Relaxed surfaces of MnN2Mg2 (P-3m1)

Miller indices refer to the conventional cell with roughly a = 3.3 Å, c = 10.8 Å. A slab's termination, or an adsorbate's site, needn't be the most stable one. Unless it was free, the lattice is the bulk crystal's, which may come from another functional.

A (0001) slab (16 Mg, 8 Mn and 16 N atoms), relaxed in r2SCAN+rVV10 with the first 16 atoms held:
40
Lattice="5.8746 0 0 0 6.5766 0 0 0 24.1072" pbc="T T F"
N 1.012 1.663 10.482
N 3.949 3.27 10.482
N 1.012 4.951 10.482
N 3.949 6.558 10.482
Mn 2.009 0.025 11.179
Mn 4.947 1.619 11.179
Mn 2.009 3.313 11.179
Mn 4.947 4.908 11.179
Mn 3.865 0.025 12.928
Mn 0.928 1.619 12.928
Mn 3.865 3.313 12.928
Mn 0.928 4.908 12.928
N 4.863 1.663 13.625
N 1.925 3.27 13.625
N 4.863 4.951 13.625
N 1.925 6.558 13.625
Mg 4.057 0.001 7.089
Mg 1.119 1.643 7.089
Mg 4.057 3.289 7.089
Mg 1.119 4.932 7.089
N 2.117 0.001 7.776
N 5.054 1.643 7.776
N 2.117 3.289 7.776
N 5.054 4.932 7.776
Mg 3.036 1.651 9.097
Mg 0.098 3.281 9.097
Mg 3.036 4.939 9.097
Mg 0.098 6.57 9.097
Mg 2.839 1.651 15.01
Mg 5.776 3.281 15.01
Mg 2.839 4.939 15.01
Mg 5.776 6.57 15.01
N 3.758 0.001 16.331
N 0.82 1.643 16.331
N 3.758 3.289 16.331
N 0.82 4.932 16.331
Mg 1.818 0.001 17.019
Mg 4.755 1.643 17.019
Mg 1.818 3.289 17.019
Mg 4.755 4.932 17.019
